Relaxed structures from a DFT study of Ge on Si's site next to interstitial K in SiO2 (P3221)

They can include metastable forms, forms that only their symmetry keeps from distorting, and reference structures, such as a clean host or a free molecule. Many lattices were held, and may come from another functional. Learned potentials proposed many of the starting structures, and made any amorphous part.

A supercell with the defect (1 Ge, 1 K, 96 O and 47 Si atoms, charge +1), relaxed in r2SCAN:
145
Lattice="-12.2981 4.2602 0 -2.4596 -12.7805 0 7.3788 4.2602 10.8321" pbc="T T T"
Si -6.074 -10.545 0.006
Si -1.176 -1.989 0.043
Si -8.514 2.378 0.006
Si -8.485 -6.376 0.099
Ge -13.654 -6.25 0.076
Si -3.779 -6.175 0.091
O -2.211 -6.04 0.464
O -12.035 -5.867 0.597
O -4.656 -1.749 0.623
O -4.627 -10.297 0.689
O -9.583 -1.839 0.656
O -12.016 2.537 0.673
O -7.058 2.597 0.657
O -7.073 -6.273 0.845
O -12.08 -2.685 0.915
O -9.636 -6.822 1.13
O -7.097 -2.539 1.134
O -2.212 -2.454 1.197
O -4.629 1.734 1.156
O -9.509 1.837 1.152
O -2.267 -11.222 1.349
O -4.561 -6.612 1.43
Si -1.195 -6.584 1.61
Si -11.081 -6.511 1.764
Si -8.544 -2.315 1.806
Si -3.695 -2.276 1.811
Si -10.982 1.985 1.782
Si -6.079 2.013 1.805
Si -3.736 -10.824 1.931
Si -6.051 -6.583 2.045
O -11.723 -7.879 2.324
O -1.8 -7.93 2.262
O -11.402 0.512 2.296
O -9.052 -3.705 2.449
O -4.247 -3.664 2.434
O -6.637 0.63 2.419
O -1.902 0.627 2.564
O -6.408 -7.998 2.732
O -1.016 -5.475 2.773
O -10.944 -5.459 2.977
O -8.437 -1.197 2.973
O -3.696 -1.207 3.029
O 1.298 -1.213 3.004
O -5.973 3.107 2.987
O -3.586 -9.684 3.059
O -6.113 -5.398 3.144
Si -0.086 -4.334 3.436
Si -2.599 -8.498 3.546
Si -10.006 -4.307 3.606
Si -7.53 -0.018 3.599
Si -10.1 4.266 3.556
Si -5.098 -4.261 3.677
Si -2.782 -0.075 3.715
Si -7.52 -8.592 3.752
O -0.977 -3.102 3.978
O -3.502 -7.37 4.249
O -10.963 -3.152 4.196
O -8.505 1.101 4.238
O -8.456 -7.391 4.281
O 1.286 1.136 4.252
O -5.982 -3.118 4.399
O -3.734 0.999 4.449
O -1.505 -9.054 4.597
O 0.763 -4.916 4.684
O -9.087 3.668 4.661
O -9.09 -4.895 4.798
O -4.08 -4.866 4.778
O -1.787 -0.728 4.81
O -6.537 -0.583 4.762
O -4.31 3.503 5.01
Si -1.122 -2.129 5.249
Si 1.309 -6.282 5.348
Si -8.607 2.288 5.327
Si 1.342 2.344 5.329
Si -8.526 -6.263 5.438
Si -3.575 -6.26 5.418
Si -6.021 -1.934 5.48
Si -3.809 2.102 5.623
O -9.496 -1.806 5.936
O 0.256 -1.809 6.01
O 2.806 2.462 5.993
O -7.15 2.588 5.954
O -7.063 -5.99 6.061
O -2.116 -6.042 6.059
O -4.544 -1.724 6.167
O -2.118 -2.899 6.275
O -2.367 2.306 6.291
O 2.724 -2.438 6.534
O 0.267 2.045 6.481
O -4.601 -6.763 6.564
O 0.359 -6.746 6.57
O -7.045 6 6.617
O -7.031 -2.261 6.718
O -4.875 1.587 6.759
Si -3.383 -2.414 7.107
Si -6.054 -6.505 7.213
Si -1.102 -6.525 7.218
Si -8.584 -2.213 7.203
Si 1.269 -2.233 7.196
Si 3.771 1.99 7.202
Si -6.34 2.119 7.248
Si -1.114 2.094 7.278
O -9.027 -3.625 7.84
O -1.61 -7.901 7.886
O -4.07 -3.629 7.892
O 0.805 -3.62 7.87
O 3.238 0.622 7.874
O -4.144 4.916 7.871
O -1.224 0.668 8.017
O -7.107 0.893 7.992
O -2.892 -1.289 8.188
O 1.313 -1.085 8.336
O 3.822 3.142 8.336
O -6.154 3.281 8.323
O -5.964 -5.382 8.374
O -1.048 -5.403 8.377
O 3.534 -5.346 8.363
K -5.178 -0.529 8.443
O -1.134 3.26 8.392
Si 2.319 -8.522 8.993
Si -0.11 -4.273 9.032
Si -5.072 -4.216 9.021
Si -2.189 -0.086 9.032
Si 2.234 0.058 9.01
Si -5.081 4.267 9.01
Si -0.151 4.36 9.045
Si 4.295 -4.152 9.114
O -6.069 -3.024 9.511
O -3.34 0.942 9.581
O 1.318 1.257 9.581
O -1.047 5.571 9.626
O 1.395 -7.383 9.662
O -1.058 -3.155 9.701
O 3.341 -3.092 9.825
O -5.964 5.358 9.782
O -4.113 3.449 10.008
O 0.818 -4.893 10.197
O -6.978 -0.521 10.232
O 5.708 3.623 10.152
O -4.18 -4.749 10.254
O -1.427 -0.657 10.315
O 3.073 -0.544 10.262
O 0.704 3.714 10.258
Si -3.578 2.109 10.713
Si 1.258 2.304 10.815
